Relaxed structures: Fd-3m Si(100) on I4/mmm Ba2ZrS4(001)

8 cells of Si(100) on 5 of Ba2ZrS4(001), with [010] along [2-10]; the film is strained by +2.1% and +2.1% in the plane and −1.8% along its normal. The learned potential PET-MAD placed the film on the substrate, for up to three pairs of terminations. DFT then relaxed up to 6 Å on each side of the interface, with the rest of the substrate held and the rest of the film rigid, and the same atoms of each slab alone.

The interface (Ba30H16S60Si136Zr15), relaxed in r2SCAN+rVV10:
257
Lattice="4.9585 9.917 0 -9.917 4.9585 0 0 0 60.48" pbc="T T F"
S -4.964 4.953 7.336
S -0.006 4.953 7.336
S -4.964 9.911 7.336
S -0.006 9.911 7.336
S 4.952 9.911 7.336
Ba -2.472 2.478 7.77
Ba -7.431 7.436 7.77
Ba -2.472 7.436 7.77
Ba 2.486 7.436 7.77
Ba -2.472 12.395 7.77
S -4.952 2.477 9.909
S 0.006 2.477 9.909
Zr -9.914 4.956 9.874
S -7.437 4.956 9.909
Zr -4.955 4.956 9.874
S -2.478 4.956 9.909
Zr 0.003 4.956 9.874
S -4.952 7.435 9.909
S 0.006 7.435 9.909
S -7.437 9.915 9.909
Zr -4.955 9.915 9.874
S -2.478 9.915 9.909
Zr 0.003 9.915 9.874
S 2.48 9.915 9.909
S -4.952 12.393 9.909
Ba -2.479 2.479 12.145
Ba -7.438 7.438 12.145
Ba -2.479 7.438 12.145
Ba 2.479 7.438 12.145
Ba -2.479 12.396 12.145
S 0 0 12.488
S -4.958 4.958 12.488
S 0 4.958 12.488
S -4.958 9.917 12.488
S 0 9.917 12.488
S -2.479 2.479 15.211
S -7.438 7.438 15.211
S -2.479 7.438 15.211
S 2.479 7.438 15.211
S -2.479 12.396 15.211
Ba 0 0 15.554
Ba -4.958 4.958 15.554
Ba 0 4.958 15.554
Ba -4.958 9.917 15.554
Ba 0 9.917 15.554
S -4.958 2.479 17.791
Zr -2.479 2.479 17.791
S 0 2.479 17.791
S -7.438 4.958 17.791
S -2.479 4.958 17.791
S 2.479 4.958 17.791
Zr -7.438 7.438 17.791
S -4.959 7.438 17.791
Zr -2.479 7.438 17.791
S 0 7.438 17.791
Zr 2.479 7.438 17.791
S -2.479 9.917 17.791
S 2.479 9.917 17.791
S -4.958 12.396 17.791
Zr -2.479 12.396 17.791
Ba 0 0 20.027
Ba -4.958 4.958 20.027
Ba 0 4.958 20.027
Ba -4.958 9.917 20.027
Ba 0 9.917 20.027
S -2.479 2.479 20.37
S -7.438 7.438 20.37
S -2.479 7.438 20.37
S 2.479 7.438 20.37
S -2.479 12.396 20.37
S 0 0 23.093
S -4.958 4.958 23.093
S 0 4.958 23.093
S -4.958 9.917 23.093
S 0 9.917 23.093
Ba -2.479 2.479 23.436
Ba -7.438 7.438 23.436
Ba -2.479 7.438 23.436
Ba 2.479 7.438 23.436
Ba -2.479 12.396 23.436
Zr -4.983 4.92 25.507
Zr -9.892 4.998 25.506
Zr -0.041 4.98 25.538
Zr 0.042 9.897 25.538
S 0.005 2.516 25.655
S -2.534 4.971 25.677
S 2.426 5.022 25.717
Zr -4.958 9.918 25.741
S -2.426 9.854 25.717
S 2.535 9.905 25.679
S -0.005 12.36 25.655
S -5.003 7.38 25.791
S -4.914 12.455 25.791
S -7.438 4.958 25.911
S 0 7.438 25.912
Ba -2.479 2.482 27.756
Ba -7.501 7.627 27.84
Ba -2.414 12.205 27.842
Ba -2.607 7.442 27.939
Ba 2.605 7.437 27.939
S -4.958 9.92 28.171
S -0.517 4.97 28.493
S 0.515 9.915 28.494
S 0.031 0.634 28.708
S -4.991 4.336 28.704
Si -0.835 4.189 30.516
Si 0.831 10.699 30.516
Si -0.207 1.747 30.57
Si -4.755 3.226 30.568
Si 2.681 5.439 30.609
Si -2.688 9.448 30.607
Si -6.454 8.217 30.901
Si -3.468 11.627 30.911
Si -2.978 4.269 31.72
Si 2.974 10.621 31.72
Si -4.318 8.18 31.814
Si -5.607 11.67 31.814
Si 0.682 5.438 31.862
Si -8.117 6.886 31.867
Si -0.689 9.453 31.862
Si -1.804 12.967 31.865
Si -3.684 6.201 33.013
Si -0.003 7.446 33.03
Si 3.677 8.69 33.014
Si -7.441 4.967 33.094
Si -2.482 2.487 33.208
Si 1.198 3.69 33.323
Si -4.96 9.924 33.27
Si -1.204 11.203 33.322
Si -5.554 5.588 34.429
Si -1.853 6.831 34.428
Si 1.847 8.061 34.429
Si -4.369 14.262 34.428
Si -0.662 3.085 34.569
Si -6.832 9.295 34.555
Si -3.09 10.557 34.555
Si 0.657 11.807 34.569
Si -0.003 1.248 35.838
Si -4.961 3.727 35.838
Si -1.243 4.967 35.838
Si 2.476 6.207 35.838
Si -6.201 7.446 35.838
Si -2.482 8.686 35.838
Si 1.237 9.925 35.838
Si -3.722 12.405 35.838
Si -3.102 4.347 37.171
Si 0.617 5.587 37.171
Si -8.061 6.826 37.171
Si -4.342 8.066 37.171
Si -0.623 9.306 37.171
Si 3.096 10.545 37.171
Si -5.581 11.785 37.171
Si -1.862 13.024 37.171
Si -2.482 2.488 38.505
Si 1.237 3.727 38.505
Si -7.441 4.967 38.505
Si -3.722 6.207 38.505
Si -0.003 7.446 38.505
Si 3.716 8.686 38.505
Si -4.961 9.925 38.505
Si -1.243 11.165 38.505
Si -0.623 3.108 39.839
Si -5.581 5.587 39.839
Si -1.862 6.826 39.839
Si 1.857 8.066 39.839
Si -6.821 9.306 39.839
Si -3.102 10.545 39.839
Si 0.617 11.785 39.839
Si -4.342 14.264 39.839
Si -0.003 1.248 41.172
Si -4.961 3.727 41.172
Si -1.243 4.967 41.172
Si 2.476 6.207 41.172
Si -6.201 7.446 41.172
Si -2.482 8.686 41.172
Si 1.237 9.925 41.172
Si -3.722 12.405 41.172
Si -3.102 4.347 42.506
Si 0.617 5.587 42.506
Si -8.061 6.826 42.506
Si -4.342 8.066 42.506
Si -0.623 9.306 42.506
Si 3.096 10.545 42.506
Si -5.581 11.785 42.506
Si -1.862 13.024 42.506
Si -2.482 2.488 43.84
Si 1.237 3.727 43.84
Si -7.441 4.967 43.84
Si -3.722 6.207 43.84
Si -0.003 7.446 43.84
Si 3.716 8.686 43.84
Si -4.961 9.925 43.84
Si -1.243 11.165 43.84
Si -0.623 3.108 45.173
Si -5.581 5.587 45.173
Si -1.862 6.826 45.173
Si 1.857 8.066 45.173
Si -6.821 9.306 45.173
Si -3.102 10.545 45.173
Si 0.617 11.785 45.173
Si -4.342 14.264 45.173
Si -0.003 1.248 46.507
Si -4.961 3.727 46.507
Si -1.243 4.967 46.507
Si 2.476 6.207 46.507
Si -6.201 7.446 46.507
Si -2.482 8.686 46.507
Si 1.237 9.925 46.507
Si -3.722 12.405 46.507
Si -3.104 4.35 47.836
Si 0.615 5.59 47.836
Si -8.063 6.829 47.836
Si -4.344 8.069 47.836
Si -0.625 9.308 47.836
Si 3.094 10.548 47.836
Si -5.584 11.788 47.836
Si -1.865 13.027 47.836
Si -2.456 2.5 49.169
Si 1.263 3.74 49.169
Si -7.415 4.98 49.169
Si -3.696 6.219 49.169
Si 0.023 7.459 49.169
Si 3.742 8.698 49.169
Si -4.935 9.938 49.169
Si -1.217 11.178 49.169
Si -0.596 3.123 50.502
Si -5.554 5.603 50.502
Si -1.835 6.842 50.502
Si 1.884 8.082 50.502
Si -6.794 9.322 50.502
Si -3.075 10.561 50.502
Si 0.644 11.801 50.502
Si -4.315 14.28 50.502
Si -0.273 1.164 51.773
Si -5.231 3.644 51.773
Si -1.513 4.883 51.773
Si 2.206 6.123 51.773
Si -6.471 7.363 51.773
Si -2.752 8.602 51.773
Si 0.967 9.842 51.773
Si -3.992 12.321 51.773
H -2.902 4.426 52.028
H 0.817 5.666 52.028
H -7.86 6.905 52.028
H -4.141 8.145 52.028
H -0.423 9.385 52.028
H 3.296 10.624 52.028
H -5.381 11.864 52.028
H -1.662 13.104 52.028
H 0.303 1.353 53.126
H -4.656 3.833 53.126
H -0.937 5.072 53.126
H 2.782 6.312 53.126
H -5.895 7.552 53.126
H -2.176 8.791 53.126
H 1.542 10.031 53.126
H -3.416 12.51 53.126

The strained slab of Fd-3m Si(100) alone (H16Si136), relaxed in r2SCAN+rVV10:
152
Lattice="4.9585 9.917 0 -9.917 4.9585 0 0 0 35.84" pbc="T T F"
Si -0.263 2.021 6.722
Si -4.704 2.947 6.731
Si -0.985 4.185 6.734
Si -6.462 8.22 6.725
Si -2.742 9.457 6.722
Si -7.183 10.385 6.731
Si 0.976 10.699 6.723
Si -3.464 11.622 6.734
Si -3.077 4.261 7.753
Si 0.643 5.501 7.753
Si -8.092 6.913 7.753
Si -4.373 8.152 7.753
Si -0.655 9.392 7.752
Si 3.064 10.632 7.752
Si -5.556 11.699 7.753
Si -1.837 12.939 7.753
Si -7.443 4.968 8.983
Si -3.724 6.206 8.983
Si -0.005 7.447 8.983
Si 3.713 8.687 8.983
Si -2.484 2.488 9.229
Si 1.235 3.727 9.229
Si -4.963 9.925 9.228
Si -1.244 11.165 9.228
Si -5.584 5.586 10.376
Si -1.864 6.826 10.376
Si 1.854 8.065 10.376
Si -4.344 14.263 10.376
Si -0.625 3.107 10.514
Si -6.822 9.305 10.514
Si -3.104 10.544 10.514
Si 0.615 11.784 10.514
Si -0.006 1.247 11.786
Si -4.964 3.726 11.786
Si -1.245 4.966 11.786
Si 2.474 6.205 11.786
Si -6.204 7.445 11.786
Si -2.485 8.685 11.786
Si 1.234 9.924 11.786
Si -3.725 12.404 11.786
Si -3.105 4.346 13.12
Si 0.614 5.586 13.12
Si -8.063 6.825 13.12
Si -4.344 8.065 13.12
Si -0.625 9.305 13.12
Si 3.093 10.544 13.12
Si -5.584 11.784 13.12
Si -1.865 13.023 13.12
Si -2.485 2.487 14.454
Si 1.234 3.726 14.454
Si -7.443 4.966 14.454
Si -3.724 6.205 14.454
Si -0.006 7.445 14.454
Si 3.713 8.685 14.454
Si -4.964 9.924 14.454
Si -1.245 11.164 14.454
Si -0.625 3.106 15.787
Si -5.584 5.586 15.787
Si -1.865 6.825 15.787
Si 1.854 8.065 15.787
Si -6.824 9.305 15.787
Si -3.105 10.544 15.787
Si 0.614 11.784 15.787
Si -4.344 14.263 15.787
Si -0.006 1.247 17.121
Si -4.964 3.726 17.121
Si -1.245 4.966 17.121
Si 2.474 6.205 17.121
Si -6.204 7.445 17.121
Si -2.485 8.685 17.121
Si 1.234 9.924 17.121
Si -3.725 12.404 17.121
Si -3.105 4.346 18.454
Si 0.614 5.586 18.454
Si -8.063 6.825 18.454
Si -4.344 8.065 18.454
Si -0.625 9.305 18.454
Si 3.093 10.544 18.454
Si -5.584 11.784 18.454
Si -1.865 13.023 18.454
Si -2.485 2.487 19.788
Si 1.234 3.726 19.788
Si -7.443 4.966 19.788
Si -3.724 6.205 19.788
Si -0.006 7.445 19.788
Si 3.713 8.685 19.788
Si -4.964 9.924 19.788
Si -1.245 11.164 19.788
Si -0.625 3.106 21.122
Si -5.584 5.586 21.122
Si -1.865 6.825 21.122
Si 1.854 8.065 21.122
Si -6.824 9.305 21.122
Si -3.105 10.544 21.122
Si 0.614 11.784 21.122
Si -4.344 14.263 21.122
Si -0.006 1.247 22.456
Si -4.964 3.726 22.456
Si -1.245 4.966 22.456
Si 2.474 6.205 22.456
Si -6.204 7.445 22.456
Si -2.485 8.685 22.456
Si 1.234 9.924 22.456
Si -3.725 12.404 22.456
Si -3.107 4.349 23.785
Si 0.612 5.589 23.785
Si -8.066 6.828 23.785
Si -4.347 8.068 23.785
Si -0.628 9.307 23.785
Si 3.091 10.547 23.785
Si -5.586 11.787 23.785
Si -1.867 13.026 23.785
Si -2.459 2.499 25.117
Si 1.26 3.739 25.117
Si -7.417 4.979 25.117
Si -3.699 6.218 25.117
Si 0.02 7.458 25.117
Si 3.739 8.697 25.117
Si -4.938 9.937 25.117
Si -1.219 11.177 25.117
Si -0.598 3.122 26.451
Si -5.557 5.601 26.451
Si -1.838 6.841 26.451
Si 1.881 8.081 26.451
Si -6.796 9.32 26.451
Si -3.078 10.56 26.451
Si 0.641 11.8 26.451
Si -4.317 14.279 26.451
Si -0.276 1.163 27.721
Si -5.234 3.643 27.721
Si -1.515 4.882 27.721
Si 2.204 6.122 27.721
Si -6.474 7.362 27.721
Si -2.755 8.601 27.721
Si 0.964 9.841 27.721
Si -3.994 12.32 27.721
H -2.904 4.425 27.977
H 0.814 5.665 27.977
H -7.863 6.904 27.977
H -4.144 8.144 27.977
H -0.425 9.384 27.977
H 3.294 10.623 27.977
H -5.384 11.863 27.977
H -1.665 13.102 27.977
H 0.3 1.352 29.075
H -4.658 3.832 29.075
H -0.94 5.071 29.075
H 2.779 6.311 29.075
H -5.898 7.55 29.075
H -2.179 8.79 29.075
H 1.54 10.03 29.075
H -3.419 12.509 29.075
